Relaxed structures: Zn0.125Cd0.875Te/Hg0.4375Mg0.5625Te on Zn0.25Cd0.75Te(001)

Each layer is strained to the substrate's lattice, and an alloy is one quasirandom cell.

Bulk Hg0.4375Mg0.5625Te, strained in its (001) plane (7 Hg, 9 Mg and 16 Te atoms), relaxed in r2SCAN+rVV10:
32
Lattice="9.0764 0 0 0 9.0764 0 0 0 13.1577" pbc="T T T"
Mg 4.539 -0.001 0.823
Mg 4.539 4.541 0.817
Hg 9.065 4.549 0.845
Hg 9.069 9.071 0.849
Te 6.759 4.537 2.501
Te 2.302 4.58 2.469
Te 2.302 9.044 2.48
Te 6.762 9.075 2.504
Hg 2.289 2.277 4.118
Mg 6.808 2.267 4.106
Mg 2.275 6.809 4.138
Mg 6.803 6.807 4.113
Te 9.051 2.3 5.749
Te 9.072 6.755 5.719
Te 4.59 2.276 5.791
Te 4.543 6.804 5.757
Mg 4.548 4.545 7.398
Mg 9.074 4.538 7.405
Mg 4.542 9.073 7.372
Hg 9.063 9.062 7.379
Te 2.276 4.538 8.993
Te 6.81 4.58 9.018
Te 6.767 9.041 9.04
Te 2.294 9.074 9.01
Hg 2.277 2.271 10.681
Hg 6.797 2.274 10.672
Hg 2.285 6.804 10.692
Mg 6.788 6.803 10.688
Te 9.074 2.271 12.338
Te 9.05 6.811 12.309
Te 4.537 2.27 12.381
Te 4.577 6.809 12.368

A superlattice of the two layers (20 Cd, 10 Hg, 14 Mg, 48 Te and 4 Zn atoms), relaxed in r2SCAN:
96
Lattice="9.0764 0 0 0 9.0764 0 0 0 39.371" pbc="T T T"
Cd 4.571 0.013 0.813
Zn 9.048 0.034 0.825
Cd 4.576 4.526 0.805
Cd 9.045 4.53 0.782
Te 2.169 0.007 2.315
Te 6.91 0.104 2.429
Te 2.268 4.538 2.403
Te 6.816 4.434 2.518
Cd 2.261 2.246 4.035
Zn 6.834 2.248 4.035
Cd 2.253 6.836 4.021
Cd 6.827 6.831 4.026
Te 4.648 2.257 5.574
Te 8.98 2.268 5.606
Te 0.005 6.806 5.705
Te 4.537 6.813 5.673
Cd 4.554 0.027 7.311
Cd 9.063 0.029 7.321
Cd 4.556 4.506 7.314
Cd 9.063 4.507 7.328
Te 2.27 0.008 8.971
Te 6.808 0 8.997
Te 2.265 4.534 8.997
Te 6.815 4.538 9.023
Cd 2.239 2.257 10.666
Cd 6.836 2.255 10.675
Cd 2.237 6.824 10.679
Cd 6.833 6.822 10.684
Te 4.537 2.271 12.288
Te 4.543 6.806 12.322
Te 0 2.172 12.388
Te 9.064 6.917 12.419
Cd 4.565 0.018 13.972
Zn 9.054 0.026 13.96
Cd 4.57 4.52 13.97
Cd 9.052 4.53 13.958
Te 2.165 0.007 15.477
Te 6.913 0.108 15.567
Te 2.271 4.536 15.587
Te 6.813 4.433 15.677
Cd 2.269 2.236 17.211
Zn 6.83 2.24 17.189
Cd 2.261 6.845 17.188
Cd 6.804 6.841 17.166
Te 4.658 2.238 18.746
Te 8.975 2.261 18.761
Te 9.064 6.815 18.843
Te 4.538 6.828 18.852
Mg 4.565 0.025 20.438
Mg 4.566 4.505 20.386
Hg 9.052 0.026 20.496
Hg 9.049 4.514 20.479
Te 6.739 4.528 22.126
Te 2.326 4.556 22.054
Te 2.316 9.064 22.088
Te 6.75 9.075 22.155
Mg 6.804 2.269 23.738
Mg 2.275 6.802 23.724
Mg 6.79 6.796 23.741
Hg 2.297 2.282 23.755
Te 0 6.749 25.325
Te 4.596 2.276 25.429
Te 9.049 2.306 25.378
Te 4.526 6.801 25.37
Mg 9.074 4.545 27.034
Mg 4.552 4.553 27.019
Mg 4.544 9.063 26.991
Hg 9.064 9.056 27.004
Te 2.28 4.537 28.613
Te 6.807 4.578 28.642
Te 2.301 9.072 28.638
Te 6.761 9.033 28.67
Hg 2.279 2.273 30.316
Hg 6.789 2.272 30.309
Hg 2.287 6.798 30.324
Mg 6.784 6.792 30.317
Te 9.044 6.8 31.931
Te 4.532 2.284 32.038
Te 9.073 2.275 31.975
Te 4.579 6.791 32.006
Hg 9.067 4.553 33.65
Mg 4.534 9.064 33.602
Hg 9.07 9.061 33.63
Mg 4.533 4.55 33.655
Te 6.773 4.549 35.326
Te 2.281 4.596 35.313
Te 2.3 9.016 35.264
Te 6.757 9.064 35.275
Hg 2.251 2.249 36.909
Mg 6.847 2.246 36.878
Mg 6.831 6.829 36.927
Mg 2.227 6.83 36.992
Te 4.596 2.268 38.498
Te 4.555 6.809 38.519
Te 9.041 2.16 38.591
Te 9.039 6.932 38.627
